Relaxed point defects in ScTaGe (P-62m)

Each is one defect in a periodic cell, named by the atoms that it adds and removes. Nearby atoms may have rearranged, and its site needn't be the most stable one. Unless it was free, the lattice is the bulk crystal's, which may come from another functional.

One Sc vacancy (Ge18Sc17Ta18), relaxed in r2SCAN:
53
Lattice="7.0545 0 -7.8354 -3.5272 6.1094 -7.8354 3.5272 6.1094 7.8354" pbc="T T T"
Ge 3.619 6.109 -13.704
Ta 2.683 4.645 -11.752
Ta 2.683 7.573 -11.752
Ta 5.287 6.109 -11.727
Sc 4.938 3.646 -9.778
Sc 0.682 6.109 -9.83
Ge 3.524 6.109 -9.773
Sc 4.938 8.573 -9.778
Ta 6.206 1.46 -7.819
Ge 3.521 2.045 -7.833
Ge 7.044 4.066 -7.82
Ta 2.623 4.641 -7.807
Ta -1.745 6.109 -7.827
Ta 5.238 6.109 -7.833
Ta 2.623 7.578 -7.807
Ge 7.044 8.152 -7.82
Ge 3.521 10.174 -7.833
Ta 6.206 10.759 -7.819
Sc 1.396 2.446 -5.879
Sc 4.934 3.649 -5.875
Ge 3.532 6.109 -5.878
Sc 7.733 6.109 -5.87
Sc 4.934 8.569 -5.875
Sc 1.396 9.773 -5.879
Ta 2.611 4.642 -3.961
Ta 2.611 7.576 -3.961
Ge 3.525 2.051 -3.926
Ge -0.016 4.05 -3.886
Ge 7.046 4.071 -3.92
Ta 5.234 6.109 -3.911
Ge 7.046 8.147 -3.92
Ge -0.016 8.168 -3.886
Ge 3.525 10.167 -3.926
Sc 1.419 2.459 -1.956
Sc 4.937 3.663 -1.971
Ge 3.486 6.109 -1.991
Sc 7.753 6.109 -1.953
Sc 4.937 8.555 -1.971
Sc 1.419 9.759 -1.956
Sc 0.666 6.109 -1.923
Ge 3.52 2.061 -0.025
Ta 2.676 4.63 -0.008
Ta 5.207 6.109 -0.02
Ta 2.676 7.589 -0.008
Ge 3.52 10.158 -0.025
Sc 1.44 2.479 1.968
Ge 3.515 6.109 1.958
Sc 7.766 6.109 1.957
Sc 1.44 9.74 1.968
Ta 2.68 4.635 3.935
Ta 5.225 6.109 3.911
Ta 2.68 7.584 3.935
Ge 3.557 6.109 5.897

One Ta vacancy (Ge18Sc18Ta17), relaxed in r2SCAN:
53
Lattice="7.0545 0 -7.8354 -3.5272 6.1094 -7.8354 3.5272 6.1094 7.8354" pbc="T T T"
Ge 3.781 6.109 -13.846
Ta 2.694 4.68 -11.836
Ta 2.694 7.539 -11.836
Ta 5.198 6.109 -11.663
Sc 4.917 3.649 -9.773
Ge 3.408 6.109 -9.777
Sc 4.917 8.569 -9.773
Sc 0.584 6.109 -9.725
Ta 5.204 6.109 -7.872
Ta 6.157 1.441 -7.84
Ta 2.632 4.606 -7.815
Ta 2.632 7.613 -7.815
Ta 6.157 10.777 -7.84
Sc 1.402 2.455 -5.863
Sc 4.944 3.654 -5.899
Sc 0.607 6.109 -5.931
Ge 3.501 6.109 -5.896
Sc 7.716 6.109 -5.886
Sc 4.944 8.564 -5.899
Sc 1.402 9.764 -5.863
Ge 3.533 2.023 -3.91
Ge -0.017 4.084 -3.916
Ge 7.057 4.072 -3.926
Ta 2.671 4.647 -3.926
Ta 5.227 6.109 -3.94
Ta 2.671 7.572 -3.926
Ge -0.017 8.135 -3.916
Ge 7.057 8.147 -3.926
Ge 3.533 10.196 -3.91
Sc 1.45 2.496 -1.992
Sc 4.955 3.65 -1.975
Ge 3.553 6.109 -1.953
Sc 4.955 8.568 -1.975
Sc 1.45 9.723 -1.992
Sc 0.686 6.109 -1.949
Sc 7.752 6.109 -1.937
Ge 3.563 2.118 -0.001
Ge 0.007 4.059 -0.004
Ge 7.035 4.071 0.002
Ta 2.667 4.619 -0.021
Ta 5.225 6.109 0.039
Ta 2.667 7.6 -0.021
Ge 7.035 8.148 0.002
Ge 0.007 8.16 -0.004
Ge 3.563 10.101 -0.001
Sc 7.767 6.109 1.933
Sc 1.447 2.505 1.994
Ge 3.459 6.109 1.955
Sc 1.447 9.713 1.994
Ta 5.225 6.109 3.846
Ta 2.691 4.68 4.011
Ta 2.691 7.538 4.011
Ge 3.793 6.109 6.013

One Ge vacancy (Ge17Sc18Ta18), relaxed in r2SCAN:
53
Lattice="7.0545 0 -7.8354 -3.5272 6.1094 -7.8354 3.5272 6.1094 7.8354" pbc="T T T"
Ge 3.527 6.109 -10.043
Sc 4.946 3.652 -9.825
Sc 0.69 6.109 -9.825
Sc 4.946 8.566 -9.825
Ge 3.518 2.06 -7.862
Ge 0.025 4.077 -7.862
Ge 7.038 4.093 -7.862
Ta 2.704 4.684 -7.915
Ta 5.173 6.109 -7.915
Ta 2.704 7.535 -7.915
Ge 0.025 8.142 -7.862
Ge 7.038 8.126 -7.862
Ge 3.518 10.158 -7.862
Ta 6.24 1.41 -7.358
Ta -1.899 6.109 -7.358
Ta 6.24 10.808 -7.358
Sc 1.416 2.453 -5.871
Sc 4.924 3.689 -5.889
Sc 0.733 6.109 -5.889
Ge 3.527 6.109 -5.895
Sc 7.749 6.109 -5.871
Sc 4.924 8.529 -5.889
Sc 1.416 9.766 -5.871
Ta 6.242 1.407 -4.396
Ta -1.903 6.109 -4.396
Ta 6.242 10.812 -4.396
Ge 3.507 2.028 -3.886
Ge 0.003 4.051 -3.886
Ge 7.072 4.086 -3.886
Ta 2.679 4.64 -3.922
Ta 5.224 6.109 -3.922
Ta 2.679 7.579 -3.922
Ge 7.072 8.132 -3.886
Ge 0.003 8.168 -3.886
Ge 3.507 10.191 -3.886
Sc 4.949 3.646 -2.007
Sc 0.683 6.109 -2.007
Ge 3.527 6.109 -1.969
Sc 4.949 8.572 -2.007
Sc 1.414 2.45 -1.867
Sc 7.753 6.109 -1.867
Sc 1.414 9.769 -1.867
Ta 2.687 4.653 -0.012
Ta 5.209 6.109 -0.012
Ta 2.687 7.565 -0.012
Sc 1.528 2.647 1.971
Ge 3.527 6.109 1.981
Sc 7.525 6.109 1.971
Sc 1.528 9.572 1.971
Ta 2.708 4.69 4.015
Ta 5.166 6.109 4.015
Ta 2.708 7.528 4.015
Ge 3.527 6.109 6.134
